Relaxed structures from a DFT study of one Zr atom on free-standing pristine monolayer 1H-WS2

They can include metastable forms and reference structures, such as a clean host or a free molecule. Learned potentials proposed many of the starting structures, and made any amorphous part.

A slab (S54W27Zr, net moment 2 μB), relaxed in r2SCAN+rVV10:
82
Lattice="14.2655 8.2362 0 -14.2655 8.2362 0 0 0 17" pbc="T T F"
S -1.571 0.917 6.13
S 1.556 0.93 6.14
S 0.004 3.647 6.13
S -6.335 3.664 6.095
S -3.165 3.657 6.108
S 3.178 3.66 6.088
S -11.106 6.413 6.097
S -7.934 6.41 6.094
S -4.757 6.399 6.095
S -1.585 6.394 6.099
S 1.588 6.405 6.085
S 4.761 6.406 6.083
S 7.933 6.409 6.084
S -6.345 9.147 6.086
S -3.172 9.144 6.083
S 0.001 9.142 6.083
S -9.524 9.157 6.099
S 3.174 9.152 6.08
S 6.346 9.155 6.083
S 9.522 9.157 6.1
S -7.924 11.896 6.085
S -4.756 11.892 6.079
S -1.583 11.89 6.081
S 1.587 11.894 6.083
S 4.756 11.901 6.085
S -3.168 14.638 6.085
S 0.003 14.633 6.085
W 3.176 7.325 7.645
W 6.345 7.323 7.646
W -4.757 10.063 7.645
W -1.585 10.06 7.645
W 1.587 10.062 7.644
W 4.757 10.067 7.646
W -6.337 12.811 7.645
W -3.171 12.803 7.645
W -0.001 12.802 7.65
W -3.17 1.833 7.68
W -0.026 1.846 7.713
W 3.173 1.86 7.666
W -7.928 4.577 7.654
W -4.755 4.575 7.665
W -1.587 4.577 7.68
W 1.611 4.585 7.655
W 4.762 4.58 7.652
W -9.519 7.325 7.662
W -6.344 7.321 7.654
W -3.173 7.322 7.654
W 0.003 7.319 7.654
W 9.514 7.318 7.654
W -7.924 10.067 7.652
W 7.923 10.067 7.654
W 3.169 12.809 7.651
W -1.578 15.527 7.652
W 1.56 15.536 7.663
S -3.175 3.664 9.248
S 3.186 3.679 9.235
S -7.929 6.407 9.218
S -4.759 6.411 9.221
S -1.589 6.425 9.226
S 1.598 6.423 9.218
S 4.763 6.412 9.211
S 7.926 6.403 9.211
S 9.493 9.145 9.225
S -9.504 9.158 9.222
S -6.339 9.153 9.214
S -3.172 9.154 9.212
S 0.002 9.152 9.21
S 3.173 9.153 9.209
S 6.337 9.15 9.212
S -7.917 11.9 9.213
S -4.755 11.892 9.209
S -1.587 11.885 9.21
S 1.586 11.886 9.212
S 4.754 11.893 9.214
S 7.918 11.897 9.221
S -3.177 14.622 9.217
S -0.008 14.616 9.233
S 3.166 14.631 9.221
S 0.02 3.753 9.306
S -12.658 9.135 9.273
S 12.619 9.089 9.299
Zr -0.071 1.876 10.921

A slab (S54W27Zr, net moment 2 μB), relaxed in r2SCAN+rVV10:
82
Lattice="14.2655 8.2362 0 -14.2655 8.2362 0 0 0 17" pbc="T T F"
S -6.351 3.666 6.295
S -3.171 3.665 6.315
S 3.17 3.667 6.313
S 6.35 3.667 6.294
S -7.944 6.414 6.302
S -4.763 6.407 6.292
S -1.585 6.386 6.303
S 1.583 6.387 6.302
S 4.762 6.408 6.291
S 7.943 6.415 6.304
S -9.506 9.149 6.313
S -3.169 9.145 6.292
S -0.001 9.14 6.295
S 3.167 9.145 6.292
S 9.506 9.149 6.316
S -6.336 9.157 6.291
S 6.335 9.157 6.292
S -4.739 11.908 6.304
S -1.59 11.895 6.316
S 1.588 11.894 6.315
S 4.737 11.908 6.303
S 1.585 0.916 6.398
S -0.003 3.611 6.365
S 11.137 6.431 6.368
S 12.682 9.149 6.406
S -0.002 14.644 6.405
S 3.124 14.666 6.366
W -3.221 1.861 7.899
W 3.222 1.861 7.895
W -7.934 4.58 7.863
W -4.77 4.585 7.863
W -1.597 4.577 7.886
W 1.595 4.576 7.884
W 4.768 4.585 7.861
W 7.932 4.58 7.864
W -9.506 7.33 7.884
W -6.344 7.326 7.857
W -3.174 7.316 7.857
W -0.001 7.312 7.863
W 3.172 7.316 7.857
W 6.342 7.326 7.857
W 9.503 7.33 7.887
W -1.587 10.05 7.863
W 1.585 10.05 7.863
W -7.911 10.074 7.861
W -4.751 10.067 7.857
W 4.749 10.067 7.857
W 7.91 10.074 7.863
W -3.166 12.802 7.887
W 0 12.752 7.898
W 3.164 12.801 7.886
W 0.004 1.788 7.955
W -12.718 7.347 7.954
W 12.715 7.34 7.959
S -6.356 3.669 9.426
S 3.202 3.702 9.448
S 6.353 3.669 9.425
S -7.918 6.406 9.432
S -4.765 6.415 9.421
S -1.59 6.414 9.433
S 1.589 6.413 9.432
S 4.762 6.415 9.421
S 7.915 6.406 9.433
S -3.175 9.14 9.422
S -0.001 9.135 9.426
S 3.173 9.139 9.421
S -9.459 9.159 9.448
S -6.33 9.154 9.421
S 6.327 9.154 9.422
S -4.761 11.888 9.433
S 4.759 11.889 9.433
S -3.204 3.704 9.451
S 0 3.676 9.459
S -11.084 6.4 9.458
S 11.079 6.397 9.462
S 9.456 9.16 9.451
S -1.605 11.846 9.45
S 1.604 11.846 9.451
S 1.763 1.02 9.618
S 12.491 9.259 9.637
S -0.005 14.422 9.639
Zr -0.004 16.468 10.709

A slab (S54W27Zr, net moment 2 μB), relaxed in r2SCAN+rVV10:
82
Lattice="14.2655 8.2362 0 -14.2655 8.2362 0 0 0 17" pbc="T T F"
S -1.596 0.938 6.087
S 1.578 0.924 6.13
S -6.35 3.686 6.085
S -3.179 3.683 6.083
S -0.006 3.683 6.086
S 3.167 3.67 6.1
S 6.34 3.675 6.096
S -11.111 6.43 6.13
S -7.938 6.433 6.1
S -4.763 6.432 6.084
S -1.591 6.43 6.08
S 1.582 6.419 6.085
S 4.754 6.421 6.084
S 7.927 6.424 6.086
S 11.106 6.434 6.099
S -9.518 9.17 6.109
S -6.348 9.178 6.096
S -3.174 9.178 6.086
S -0.004 9.171 6.085
S 3.166 9.167 6.082
S 6.338 9.168 6.08
S 9.506 9.173 6.085
S -4.748 11.924 6.095
S -1.576 11.927 6.099
S 1.579 11.91 6.087
S 4.751 11.915 6.085
S 0.027 14.68 6.141
W -4.762 4.6 7.646
W -1.594 4.603 7.646
W -3.174 7.345 7.646
W -0.004 7.339 7.645
W 3.168 7.337 7.646
W 6.339 7.34 7.646
W 4.754 10.079 7.645
W 7.919 10.088 7.645
W -3.179 1.857 7.652
W -0.03 1.863 7.654
W 3.17 1.853 7.681
W -7.931 4.595 7.655
W 1.579 4.596 7.655
W 4.755 4.598 7.655
W 7.927 4.598 7.655
W -9.511 7.344 7.681
W -6.34 7.344 7.655
W 9.507 7.344 7.652
W -12.656 7.359 7.713
W 12.675 7.373 7.666
W -7.929 10.087 7.666
W -4.755 10.091 7.655
W -1.587 10.086 7.652
W 1.583 10.079 7.651
W -3.164 12.838 7.662
W 0.022 12.815 7.665
W 3.163 12.803 7.653
S -1.604 0.956 9.235
S -6.343 3.68 9.211
S -3.18 3.689 9.211
S -0.016 3.699 9.218
S 3.171 3.701 9.227
S 6.342 3.687 9.222
S -7.91 6.421 9.227
S -4.754 6.427 9.213
S -1.591 6.43 9.209
S 1.581 6.428 9.211
S 4.755 6.431 9.213
S 7.922 6.43 9.215
S 11.087 6.435 9.223
S -9.508 9.176 9.248
S -6.336 9.174 9.222
S -3.171 9.171 9.215
S -0.003 9.164 9.213
S 3.17 9.162 9.211
S 6.338 9.168 9.209
S 9.5 9.177 9.213
S -4.754 11.92 9.219
S -1.583 11.909 9.222
S 1.591 11.894 9.235
S 4.76 11.898 9.218
S 1.561 1.026 9.301
S 3.233 14.601 9.301
S -0.025 14.65 9.276
Zr -12.605 7.388 10.92

A slab (S54W27Zr, net moment 2 μB), relaxed in r2SCAN+rVV10:
82
Lattice="14.2655 8.2362 0 -14.2655 8.2362 0 0 0 17" pbc="T T F"
S 1.557 6.705 6.812
S 12.296 8.941 6.756
S -9.275 8.996 6.812
S -3.219 3.623 6.946
S 3.167 3.671 6.937
S -7.87 6.329 6.924
S -4.743 6.376 6.935
S -1.605 6.437 6.941
S 4.707 6.421 6.94
S 7.836 6.367 6.933
S -6.275 9.099 6.925
S 6.261 9.142 6.925
S 9.342 9.091 6.92
S -3.173 9.151 6.926
S -0.05 9.256 6.924
S 3.147 9.252 6.925
S -7.947 11.865 6.94
S -4.813 11.851 6.925
S -1.638 11.917 6.931
S 1.555 11.941 6.935
S 4.743 11.912 6.926
S 7.906 11.858 6.931
S -3.317 14.544 6.92
S -0.067 14.636 6.946
S 3.177 14.627 6.941
S 0.009 3.784 6.952
S -12.578 9.116 6.951
Zr -0.55 1.525 8.5
W 1.566 2.746 8.5
W -4.778 4.544 8.5
W -1.661 4.602 8.5
W 4.759 4.59 8.5
W 1.559 5.14 8.5
W -9.418 7.246 8.5
W -6.312 7.274 8.5
W -3.177 7.334 8.5
W 6.271 7.32 8.5
W 9.399 7.269 8.5
W 3.143 7.447 8.5
W -0.029 7.456 8.5
W -10.629 9.78 8.5
W -7.84 9.998 8.5
W -4.746 10.037 8.5
W 7.827 10.029 8.5
W 10.883 9.998 8.5
W -1.627 10.11 8.5
W 1.549 10.132 8.5
W 4.724 10.107 8.5
W -6.386 12.771 8.5
W -3.262 12.763 8.5
W -0.049 12.826 8.5
W 3.167 12.817 8.5
W 6.346 12.771 8.5
W -1.761 15.425 8.5
W 1.56 15.496 8.5
S 0.009 3.783 10.049
S -12.579 9.116 10.049
S -3.219 3.623 10.054
S 3.167 3.671 10.063
S -7.87 6.328 10.076
S -4.742 6.376 10.066
S -1.605 6.437 10.059
S 4.707 6.421 10.061
S 7.836 6.367 10.067
S -6.274 9.099 10.075
S 6.261 9.142 10.075
S 9.342 9.091 10.08
S -3.173 9.151 10.074
S -0.05 9.256 10.076
S 3.147 9.252 10.075
S -7.947 11.865 10.061
S -4.813 11.851 10.075
S -1.639 11.917 10.07
S 1.555 11.94 10.066
S 4.743 11.912 10.074
S 7.906 11.858 10.07
S -3.316 14.544 10.08
S -0.067 14.636 10.054
S 3.177 14.627 10.059
S 1.557 6.705 10.188
S 12.296 8.942 10.244
S -9.275 8.996 10.189
